Relaxed structures from a DFT study of the reaction Al-O-H* + Hf(NMe2)4 → Al-O-Hf(NMe2)3* + HNMe2 (next cycle's ligand exchange; following O-H* + AlMe3 → O-AlMe2* + CH4 and then O-AlMe2* + H2O → O-AlMe(OH)* + CH4 and then O-AlMe(OH)* + H2O → O-Al(OH)2* + CH4; the grafted Al is bonded to one O and one OH of the surface) on α-cristobalite SiO2(101) with 4.9 single silanols per nm²

They can include metastable forms and reference structures, such as a clean host or a free molecule. Learned potentials proposed many of the starting structures, and made any amorphous part.

A slab (AlC6H34HfN3O66Si32), relaxed in r2SCAN+rVV10 with the first 40 atoms held:
143
Lattice="12.8567 0 0 -2.0524 12.6918 0 0 0 27.5" pbc="T T F"
H 7.08 2.814 6
H 3.353 5.987 6
H -0.375 9.16 6
H 8.755 12.333 6
H 1.73 0.184 6.474
H 10.859 3.357 6.474
H 7.132 6.53 6.474
H 3.405 9.703 6.474
O 5.86 1.102 7.332
O 2.133 4.275 7.332
O 11.262 7.448 7.332
O 7.535 10.621 7.332
Si 6.589 2.542 7.355
Si 2.862 5.715 7.355
Si -0.866 8.888 7.355
Si 8.264 12.061 7.355
Si 2.254 0.294 7.843
O 9.266 0.518 7.774
Si 11.383 3.467 7.843
O 5.539 3.691 7.774
Si 7.656 6.64 7.843
O 1.812 6.864 7.774
Si 3.929 9.813 7.843
O 10.942 10.037 7.774
O 0 2.816 7.898
O 9.129 5.989 7.898
O 5.402 9.162 7.898
O 1.675 12.335 7.898
Si 5.232 0.017 8.345
O 2.383 1.84 8.29
Si 1.505 3.19 8.345
O 11.512 5.013 8.29
Si 10.634 6.363 8.345
O 7.785 8.186 8.29
Si 6.907 9.536 8.345
O 4.058 11.358 8.29
O 7.806 2.577 8.414
O 4.078 5.75 8.414
O 0.351 8.923 8.414
O 9.48 12.096 8.414
Si 1.643 8.062 8.842
Si 9.103 1.717 8.864
O 10.407 2.672 8.864
Si 5.379 4.9 8.859
O 6.685 5.848 8.864
O 2.954 9.007 8.868
Si 10.781 11.239 8.854
O -0.776 12.197 8.862
O 5.227 0.688 9.805
O 1.553 3.808 9.838
O 10.657 6.998 9.825
O 6.978 10.14 9.834
O 1.381 7.43 10.307
O 8.905 1.168 10.374
O 5.184 4.437 10.401
O 10.597 10.671 10.352
O 0.062 2.149 11.228
O 9.209 5.32 11.242
O 1.747 11.701 11.221
Si 4.581 0.426 11.26
Si 0.874 3.549 11.274
Si 9.985 6.745 11.262
O 5.431 8.566 11.276
Si 6.295 9.953 11.273
O 5.312 11.195 11.524
O 3.584 1.645 11.63
O -0.144 4.767 11.587
O 8.962 7.943 11.599
Si 1.869 7.67 11.823
Si 9.351 1.35 11.927
Si 5.613 4.629 11.95
Si 11.084 10.872 11.887
O 3.341 7.013 12.024
O 2.048 9.228 12.14
O -0.301 10.267 12.118
O 10.842 0.78 12.157
O 7.087 4.04 12.204
O 5.786 0.474 12.328
O 9.42 2.917 12.331
O -1.69 12.437 12.282
Si 12.396 1.125 12.379
O 1.991 3.545 12.448
Si 8.654 4.331 12.407
O 11.148 6.747 12.388
Si 4.824 7.549 12.362
O 7.42 9.887 12.432
Si 1.26 10.639 12.368
O 5.684 6.184 12.462
Si -0.394 5.877 12.734
Si 4.996 12.234 12.742
Si 3.35 2.725 12.813
O 0.87 6.892 12.84
Si 8.778 9.059 12.769
O 10.018 10.09 12.819
O 8.335 0.532 12.883
O 4.558 3.818 12.866
O -0.225 1.839 13.833
O 4.789 8.341 13.826
H 4.854 9.32 13.775
O 1.619 11.208 13.795
O 8.888 5.058 13.853
O 4.586 11.374 14.024
H 0.657 1.716 14.211
H -0.466 4.196 14.204
O -0.708 5.13 14.151
H 9.8 5.068 14.175
H 8.554 7.361 14.191
O 8.641 8.322 14.205
O 3.1 2.06 14.258
H 3.549 6.12 14.277
H 3.701 1.391 14.68
Al 2.995 11.352 14.857
H 2.14 4.562 15.304
H 5.617 5.666 15.331
N 3.555 6.147 15.296
H 1.445 6.197 15.407
H 4.538 4.26 15.46
O 4.714 0.228 15.567
C 2.266 5.562 15.73
C 4.68 5.301 15.755
O 3.185 9.891 15.793
H 7.513 9.83 15.933
H 5.92 10.594 15.998
H 5.319 0.623 16.195
Hf 4.072 8.269 16.186
C 6.595 9.919 16.525
N 5.982 8.609 16.717
H 4.724 5.356 16.846
H 2.265 5.499 16.816
H 7.828 7.594 16.764
H 1.333 8.507 17.199
C 6.91 7.7 17.358
H 6.478 6.705 17.485
H 6.855 10.375 17.491
N 3.152 7.715 17.907
C 1.741 8.009 18.083
H 1.151 7.098 18.265
H 7.202 8.061 18.355
H 1.58 8.679 18.939
H 4.777 6.912 18.971
C 3.705 7.082 19.083
H 3.225 6.113 19.293
H 3.565 7.707 19.977

A slab (AlC6H34HfN3O66Si32), relaxed in r2SCAN+rVV10 with the first 40 atoms held:
143
Lattice="12.8567 0 0 -2.0524 12.6918 0 0 0 27.5" pbc="T T F"
H 7.08 2.814 6
H 3.353 5.987 6
H -0.375 9.16 6
H 8.755 12.333 6
H 1.73 0.184 6.474
H 10.859 3.357 6.474
H 7.132 6.53 6.474
H 3.405 9.703 6.474
O 5.86 1.102 7.332
O 2.133 4.275 7.332
O 11.262 7.448 7.332
O 7.535 10.621 7.332
Si 6.589 2.542 7.355
Si 2.862 5.715 7.355
Si -0.866 8.888 7.355
Si 8.264 12.061 7.355
Si 2.254 0.294 7.843
O 9.266 0.518 7.774
Si 11.383 3.467 7.843
O 5.539 3.691 7.774
Si 7.656 6.64 7.843
O 1.812 6.864 7.774
Si 3.929 9.813 7.843
O 10.942 10.037 7.774
O 0 2.816 7.898
O 9.129 5.989 7.898
O 5.402 9.162 7.898
O 1.675 12.335 7.898
Si 5.232 0.017 8.345
O 2.383 1.84 8.29
Si 1.505 3.19 8.345
O 11.512 5.013 8.29
Si 10.634 6.363 8.345
O 7.785 8.186 8.29
Si 6.907 9.536 8.345
O 4.058 11.358 8.29
O 7.806 2.577 8.414
O 4.078 5.75 8.414
O 0.351 8.923 8.414
O 9.48 12.096 8.414
Si 1.643 8.062 8.842
Si 9.103 1.717 8.864
O 10.407 2.672 8.864
Si 5.379 4.9 8.858
O 6.685 5.848 8.864
O 2.954 9.007 8.868
Si 10.781 11.239 8.854
O -0.776 12.197 8.862
O 5.225 0.687 9.806
O 1.553 3.806 9.839
O 10.659 6.999 9.824
O 6.979 10.14 9.834
O 1.381 7.43 10.307
O 8.904 1.168 10.375
O 5.185 4.436 10.398
O 10.598 10.67 10.353
O 0.062 2.146 11.229
O 9.213 5.317 11.24
O 1.749 11.697 11.222
Si 4.581 0.423 11.262
Si 0.875 3.545 11.275
Si 9.987 6.743 11.261
O 5.43 8.566 11.275
Si 6.296 9.952 11.273
O 5.313 11.194 11.525
O 3.582 1.638 11.637
O -0.143 4.764 11.588
O 8.962 7.941 11.597
Si 1.87 7.668 11.823
Si 9.351 1.348 11.927
Si 5.616 4.629 11.946
Si 11.084 10.869 11.888
O 3.342 7.01 12.022
O 2.048 9.225 12.143
O -0.3 10.266 12.119
O 10.841 0.776 12.154
O 7.09 4.04 12.201
O 5.787 0.472 12.328
O 9.422 2.916 12.333
O -1.691 12.435 12.284
Si 12.395 1.122 12.379
Si 8.657 4.329 12.405
O 11.15 6.747 12.386
Si 4.824 7.548 12.361
O 7.42 9.883 12.432
Si 1.261 10.637 12.37
O 1.991 3.54 12.451
O 5.687 6.184 12.457
Si -0.394 5.875 12.734
Si 4.997 12.232 12.743
Si 3.353 2.724 12.816
O 0.872 6.888 12.84
Si 8.778 9.055 12.768
O 10.018 10.086 12.818
O 8.335 0.531 12.883
O 4.56 3.818 12.858
O -0.23 1.836 13.833
O 4.786 8.337 13.825
H 4.849 9.316 13.777
O 1.62 11.207 13.796
O 8.89 5.059 13.851
O 4.587 11.371 14.025
H 0.649 1.712 14.216
H -0.47 4.196 14.206
O -0.713 5.129 14.151
H 9.802 5.066 14.175
H 8.563 7.353 14.186
O 8.64 8.314 14.202
O 3.115 2.073 14.269
H 3.527 6.125 14.272
H 3.716 1.403 14.691
Al 2.997 11.348 14.858
H 2.12 4.561 15.3
H 5.603 5.654 15.323
N 3.542 6.14 15.291
H 4.521 4.247 15.399
H 1.432 6.2 15.409
O 4.719 0.223 15.572
C 4.663 5.278 15.73
C 2.252 5.559 15.728
O 3.185 9.884 15.79
H 7.52 9.789 15.936
H 5.93 10.562 15.978
H 5.326 0.614 16.2
Hf 4.063 8.257 16.186
C 6.597 9.889 16.519
N 5.975 8.585 16.718
H 4.701 5.292 16.821
H 2.254 5.495 16.814
H 7.813 7.557 16.771
H 1.327 8.526 17.204
C 6.895 7.672 17.363
H 6.455 6.68 17.493
H 6.85 10.356 17.481
N 3.136 7.705 17.904
C 1.727 8.012 18.08
H 1.127 7.105 18.248
H 7.189 8.034 18.36
H 1.571 8.671 18.947
H 4.751 6.876 18.963
C 3.68 7.053 19.073
H 3.193 6.084 19.268
H 3.539 7.667 19.974

A slab (AlC6H34HfN3O66Si32), relaxed in r2SCAN+rVV10 with the first 40 atoms held:
143
Lattice="12.8567 0 0 -2.0524 12.6918 0 0 0 27.5" pbc="T T F"
H 7.08 2.814 6
H 3.353 5.987 6
H -0.375 9.16 6
H 8.755 12.333 6
H 1.73 0.184 6.474
H 10.859 3.357 6.474
H 7.132 6.53 6.474
H 3.405 9.703 6.474
O 5.86 1.102 7.332
O 2.133 4.275 7.332
O 11.262 7.448 7.332
O 7.535 10.621 7.332
Si 6.589 2.542 7.355
Si 2.862 5.715 7.355
Si -0.866 8.888 7.355
Si 8.264 12.061 7.355
Si 2.254 0.294 7.843
O 9.266 0.518 7.774
Si 11.383 3.467 7.843
O 5.539 3.691 7.774
Si 7.656 6.64 7.843
O 1.812 6.864 7.774
Si 3.929 9.813 7.843
O 10.942 10.037 7.774
O 0 2.816 7.898
O 9.129 5.989 7.898
O 5.402 9.162 7.898
O 1.675 12.335 7.898
Si 5.232 0.017 8.345
O 2.383 1.84 8.29
Si 1.505 3.19 8.345
O 11.512 5.013 8.29
Si 10.634 6.363 8.345
O 7.785 8.186 8.29
Si 6.907 9.536 8.345
O 4.058 11.358 8.29
O 7.806 2.577 8.414
O 4.078 5.75 8.414
O 0.351 8.923 8.414
O 9.48 12.096 8.414
Si 1.644 8.064 8.841
Si 9.104 1.716 8.865
O 10.407 2.673 8.864
Si 5.377 4.895 8.856
O 6.682 5.846 8.865
O 2.955 9.01 8.868
Si 10.783 11.24 8.854
O -0.775 12.198 8.862
O 5.223 0.689 9.806
O 1.558 3.825 9.824
O 10.661 6.985 9.834
O 6.961 10.162 9.83
O 1.378 7.459 10.315
O 8.918 1.158 10.375
O 5.174 4.378 10.377
O 10.615 10.669 10.355
O 0.09 2.137 11.206
O 5.489 8.515 11.237
O 1.799 11.675 11.239
Si 4.602 0.42 11.27
Si 0.881 3.549 11.253
O 9.229 5.3 11.256
Si 10.006 6.722 11.279
Si 6.309 9.922 11.281
O -0.155 4.752 11.566
O 8.992 7.923 11.633
O 5.296 11.121 11.617
O 3.58 1.61 11.662
Si 1.909 7.66 11.822
Si 9.378 1.328 11.925
Si 5.631 4.563 11.919
Si -1.741 10.872 11.885
O 3.379 7.002 11.963
O 7.106 3.957 12.143
O -0.267 10.269 12.124
O 10.874 0.764 12.15
O 2.073 9.208 12.211
O 5.82 0.471 12.322
O 9.455 2.894 12.337
Si 4.878 7.486 12.318
O -1.657 12.436 12.282
Si 12.426 1.123 12.367
O 2.009 3.573 12.408
Si 8.656 4.291 12.395
O 5.735 6.12 12.381
O 11.171 6.72 12.408
O 7.459 9.876 12.417
Si 1.296 10.632 12.389
Si -0.359 5.855 12.726
Si 3.339 2.729 12.813
O 0.904 6.869 12.828
Si 8.813 9.06 12.781
O 10.061 10.085 12.826
Si 5.01 12.223 12.785
O 8.37 0.501 12.882
O 4.591 3.767 12.864
O -0.183 1.854 13.812
O 4.907 8.191 13.8
O 1.63 11.222 13.822
O 8.836 5.007 13.856
H 4.904 9.159 13.87
H 0.725 1.791 14.148
O 4.571 11.467 14.126
H -0.428 4.145 14.159
H 9.741 5.047 14.188
O -0.61 5.095 14.151
H 8.451 7.431 14.244
O 8.7 8.362 14.241
O 3.005 2.105 14.257
H -1.009 8.432 14.583
H 3.639 1.478 14.715
Al 2.973 11.549 14.892
H 1.82 5.95 15.032
H 3.705 7.457 15.001
H -0.26 9.987 14.986
H 3.386 5.105 15.063
C -0.695 9.081 15.409
O 4.678 0.469 15.489
C 2.72 5.772 15.618
H 5.361 0.961 15.945
N 3.395 7.061 15.9
H 11.258 9.353 15.968
H 5.313 6.171 16.107
O 2.962 10.282 16.108
H -0.625 6.499 16.153
N 0.271 8.415 16.264
H 2.45 5.29 16.558
C 4.654 6.85 16.654
H 5.167 7.804 16.779
Hf 2.167 8.73 16.8
C -0.27 7.222 16.896
H 0.502 6.708 17.491
H 4.423 6.432 17.633
H -1.097 7.459 17.58
H 4.269 9.71 18.471
N 2.514 8.579 18.791
C 3.716 9.236 19.287
H 0.818 7.57 19.52
H 4.388 8.521 19.783
C 1.741 8.023 19.882
H 3.471 10.02 20.016
H 2.309 7.253 20.424
H 1.469 8.798 20.612

A slab (AlC6H34HfN3O66Si32), relaxed in r2SCAN+rVV10 with the first 40 atoms held:
143
Lattice="12.8567 0 0 -2.0524 12.6918 0 0 0 27.5" pbc="T T F"
H 7.08 2.814 6
H 3.353 5.987 6
H -0.375 9.16 6
H 8.755 12.333 6
H 1.73 0.184 6.474
H 10.859 3.357 6.474
H 7.132 6.53 6.474
H 3.405 9.703 6.474
O 5.86 1.102 7.332
O 2.133 4.275 7.332
O 11.262 7.448 7.332
O 7.535 10.621 7.332
Si 6.589 2.542 7.355
Si 2.862 5.715 7.355
Si -0.866 8.888 7.355
Si 8.264 12.061 7.355
Si 2.254 0.294 7.843
O 9.266 0.518 7.774
Si 11.383 3.467 7.843
O 5.539 3.691 7.774
Si 7.656 6.64 7.843
O 1.812 6.864 7.774
Si 3.929 9.813 7.843
O 10.942 10.037 7.774
O 0 2.816 7.898
O 9.129 5.989 7.898
O 5.402 9.162 7.898
O 1.675 12.335 7.898
Si 5.232 0.017 8.345
O 2.383 1.84 8.29
Si 1.505 3.19 8.345
O 11.512 5.013 8.29
Si 10.634 6.363 8.345
O 7.785 8.186 8.29
Si 6.907 9.536 8.345
O 4.058 11.358 8.29
O 7.806 2.577 8.414
O 4.078 5.75 8.414
O 0.351 8.923 8.414
O 9.48 12.096 8.414
Si 9.109 1.719 8.857
O 10.407 2.678 8.864
Si 5.378 4.893 8.856
O 6.681 5.848 8.863
Si 1.649 8.063 8.851
O 2.952 9.02 8.864
Si 10.777 11.237 8.851
O -0.775 12.19 8.865
O 5.221 0.635 9.842
O 1.517 3.852 9.809
O 10.664 7.009 9.821
O 6.946 10.183 9.819
O 1.455 7.465 10.338
O 10.547 10.663 10.343
O 8.949 1.155 10.365
O 5.195 4.342 10.366
O 0.109 2.16 11.241
Si 0.855 3.6 11.25
O 9.199 5.348 11.226
O 5.45 8.538 11.208
Si 6.258 9.942 11.249
Si 4.579 0.433 11.314
Si 9.985 6.764 11.256
O 1.705 11.73 11.33
O -0.193 4.787 11.581
O 8.963 7.97 11.583
O 5.254 11.162 11.572
O 3.608 1.673 11.672
Si 9.413 1.375 11.905
Si 5.663 4.57 11.902
Si 1.923 7.692 11.871
Si 11.049 10.852 11.87
O 3.4 7.092 12.125
O -0.348 10.203 12.058
O 10.89 0.791 12.189
O 7.132 3.956 12.157
O 2.039 9.259 12.22
O 9.504 2.943 12.281
O 5.794 6.142 12.267
O -1.67 12.414 12.259
O 5.768 0.42 12.417
Si 12.454 1.127 12.39
O 2.024 3.673 12.353
Si 8.681 4.325 12.379
O 11.136 6.781 12.394
Si 4.937 7.505 12.354
O 7.406 9.94 12.391
Si 1.18 10.619 12.395
Si -0.399 5.91 12.732
Si 8.731 9.08 12.74
Si 5.048 12.261 12.745
O 8.357 0.582 12.841
Si 3.333 2.821 12.792
O 0.875 6.902 12.823
O 9.997 10.083 12.838
O 4.611 3.817 12.866
O -0.109 1.805 13.846
O 8.923 5.036 13.831
O 5.144 8.237 13.804
O 1.349 11.165 13.881
H 0.833 1.863 14.084
H 4.903 10.505 14.093
O 2.9 2.209 14.216
H 9.834 4.996 14.155
O -0.739 5.181 14.152
H 8.695 7.421 14.241
H 6.045 8.197 14.156
O 8.398 8.335 14.152
O 4.835 11.468 14.159
H -0.365 4.304 14.293
H 3.533 1.666 14.785
Al 1.935 11.685 15.371
O 4.313 0.717 15.712
H -1.221 11.523 15.884
H 1.541 0.445 16.022
H 4.054 11.178 16.232
O 3.137 11.037 16.488
C -0.642 12.184 16.54
H 2.362 2.637 16.67
H -0.082 9.601 16.889
N 0.665 11.588 16.856
H -1.229 12.368 17.447
C 0.476 10.295 17.528
Hf 4.217 0.363 17.633
C 2.253 2.762 17.748
H 1.442 9.847 17.756
H 1.192 2.632 18.007
H 2.525 3.799 17.989
N 3.094 1.824 18.473
H -0.093 10.416 18.457
H 4.25 10.794 18.664
H 5.667 11.858 18.7
N 5.846 0.142 18.855
H 7.394 1.564 19.128
C 4.658 11.7 19.11
H 5.756 2.214 19.267
C 6.379 1.341 19.484
C 3.039 2.064 19.904
H 3.382 3.078 20.156
H 4.775 11.529 20.189
H 2.014 1.963 20.286
H 3.67 1.354 20.444
H 6.431 1.236 20.578
